Relaxed structures from a DFT study of Si on Ge's site at the extrinsic stacking fault on (111) in Ge (Fd-3m)

They can include metastable forms, forms that only their symmetry keeps from distorting, and reference structures, such as a clean host or a free molecule. Many lattices were held, and may come from another functional. Learned potentials proposed many of the starting structures, and made any amorphous part.

A periodic cell with the fault and a point defect at one site (167 Ge and 1 Si atoms), relaxed in r2SCAN:
168
Lattice="12.0491 -6.9566 0 0 13.9131 0 0 0 22.9983" pbc="T T T"
Ge 6.026 -3.479 2.438
Ge 10.043 -3.48 2.437
Ge 0.002 -0.001 2.396
Ge 4.017 -0.001 2.436
Ge 8.034 -0.001 2.437
Ge 2.009 3.478 2.437
Ge 6.025 3.478 2.437
Ge 10.042 3.478 2.437
Ge 0.001 6.956 2.437
Ge 4.018 6.956 2.437
Ge 8.035 6.955 2.437
Ge 2.009 10.435 2.436
Ge 2.005 -1.157 3.248
Ge 0.003 2.312 3.247
Ge 10.049 5.8 3.247
Ge 8.035 -4.638 3.256
Ge 6.026 -1.16 3.256
Ge 10.043 -1.16 3.256
Ge 4.018 2.318 3.255
Ge 8.034 2.318 3.255
Ge 2.01 5.797 3.256
Ge 6.026 5.797 3.256
Ge 0.002 9.275 3.255
Ge 4.018 9.276 3.255
Ge 8.033 -4.638 5.714
Ge 2.005 -1.158 5.709
Ge 6.024 -1.16 5.714
Ge 10.04 -1.161 5.714
Ge 0 2.314 5.708
Ge 4.016 2.318 5.714
Ge 8.033 2.318 5.714
Ge 2.009 5.796 5.714
Ge 6.025 5.797 5.714
Ge 10.045 5.799 5.708
Ge 0 9.275 5.714
Ge 4.016 9.275 5.714
Ge 10.042 -5.798 6.536
Ge 4.015 -2.318 6.533
Ge 8.033 -2.319 6.538
Ge 2.009 1.159 6.536
Ge 6.025 1.16 6.537
Ge 10.042 1.158 6.537
Ge 0.001 4.635 6.533
Ge 4.018 4.638 6.537
Ge 8.037 4.639 6.533
Ge 2.009 8.116 6.537
Ge 6.025 8.117 6.538
Ge 0.001 11.594 6.536
Ge 10.042 -5.797 9.017
Ge 4.016 -2.318 9.015
Ge 8.033 -2.319 9.019
Ge 2.008 1.16 9.017
Ge 6.025 1.16 9.018
Ge 10.041 1.159 9.018
Ge 0.001 4.637 9.015
Ge 4.017 4.638 9.018
Ge 8.034 4.638 9.015
Ge 2.008 8.116 9.018
Ge 6.025 8.116 9.019
Ge 0 11.595 9.017
Ge 8.033 -4.638 9.84
Ge 2.007 -1.159 9.839
Ge 6.023 -1.16 9.839
Ge 10.041 -1.161 9.84
Ge -0.001 2.319 9.84
Ge 4.015 2.319 9.839
Ge 8.032 2.319 9.839
Ge 2.007 5.796 9.839
Ge 6.025 5.796 9.84
Ge 10.04 5.797 9.84
Ge -0.001 9.275 9.839
Ge 4.016 9.276 9.839
Ge 8.034 -4.638 12.295
Ge 2.009 -1.159 12.294
Ge 6.025 -1.159 12.295
Ge 10.043 -1.159 12.295
Ge 0.001 2.319 12.295
Ge 4.017 2.319 12.294
Ge 8.033 2.32 12.295
Ge 2.009 5.798 12.295
Ge 6.026 5.797 12.295
Ge 10.042 5.797 12.295
Ge 0.001 9.276 12.294
Ge 4.018 9.277 12.294
Ge 6.026 -3.479 13.118
Ge 10.041 -3.478 13.118
Ge 0 0 13.116
Ge 4.016 0 13.117
Ge 8.033 0 13.116
Ge 2.009 3.479 13.117
Ge 6.024 3.478 13.118
Ge 10.041 3.478 13.117
Ge 0 6.958 13.118
Ge 4.017 6.957 13.116
Ge 8.033 6.957 13.118
Ge 2.008 10.435 13.116
Ge 6.027 -3.479 15.599
Ge 10.042 -3.478 15.599
Ge 0 0 15.597
Ge 4.016 0 15.598
Ge 8.033 0 15.597
Ge 2.008 3.479 15.598
Ge 6.023 3.478 15.6
Ge 10.041 3.478 15.598
Ge 0 6.958 15.6
Ge 4.017 6.957 15.597
Ge 8.033 6.956 15.599
Ge 2.009 10.435 15.597
Ge 8.036 -4.638 16.424
Ge 2.009 -1.159 16.42
Ge 6.026 -1.159 16.42
Ge 10.042 -1.159 16.421
Ge 0.002 2.319 16.42
Ge 4.015 2.318 16.424
Ge 8.033 2.319 16.42
Ge 2.009 5.798 16.421
Ge 6.025 5.798 16.421
Ge 10.042 5.797 16.421
Ge 0.001 9.279 16.424
Ge 4.018 9.276 16.42
Ge 8.037 -4.64 18.884
Ge 2.007 -1.159 18.878
Ge 6.025 -1.161 18.879
Ge 10.041 -1.159 18.88
Ge 0 2.318 18.879
Ge 4.012 2.317 18.885
Ge 8.031 2.319 18.879
Ge 2.007 5.798 18.88
Ge 6.024 5.796 18.88
Ge 10.042 5.797 18.879
Ge 0 9.279 18.885
Ge 4.018 9.275 18.879
Ge 10.046 -5.8 19.705
Ge 4.016 -2.319 19.698
Ge 8.034 -2.319 19.699
Ge 2.004 1.156 19.705
Ge 6.024 1.158 19.698
Ge 10.041 1.161 19.698
Ge 0 4.637 19.698
Ge 4.016 4.638 19.698
Ge 8.034 4.638 19.698
Ge 2.01 8.118 19.698
Ge 6.026 8.116 19.699
Ge 0.001 11.6 19.706
Ge 10.074 -5.816 22.169
Ge 4.018 -2.319 22.157
Ge 8.039 -2.322 22.158
Ge 1.976 1.138 22.169
Ge 6.019 1.157 22.157
Ge 10.043 1.166 22.157
Ge 0 4.638 22.158
Ge 4.011 4.632 22.157
Ge 8.033 4.637 22.157
Ge 2.008 8.121 22.157
Ge 6.032 8.113 22.158
Ge 0.001 11.633 22.17
Ge 6.027 -3.479 22.976
Ge 10.048 -3.487 22.976
Si 0.001 0 22.975
Ge 4.008 -0.001 22.976
Ge 8.034 0.001 22.976
Ge 2.003 3.468 22.977
Ge 6.024 3.477 22.976
Ge 10.047 3.488 22.976
Ge 0.002 6.958 22.976
Ge 4.018 6.956 22.976
Ge 8.045 6.956 22.977
Ge 2.005 10.443 22.976
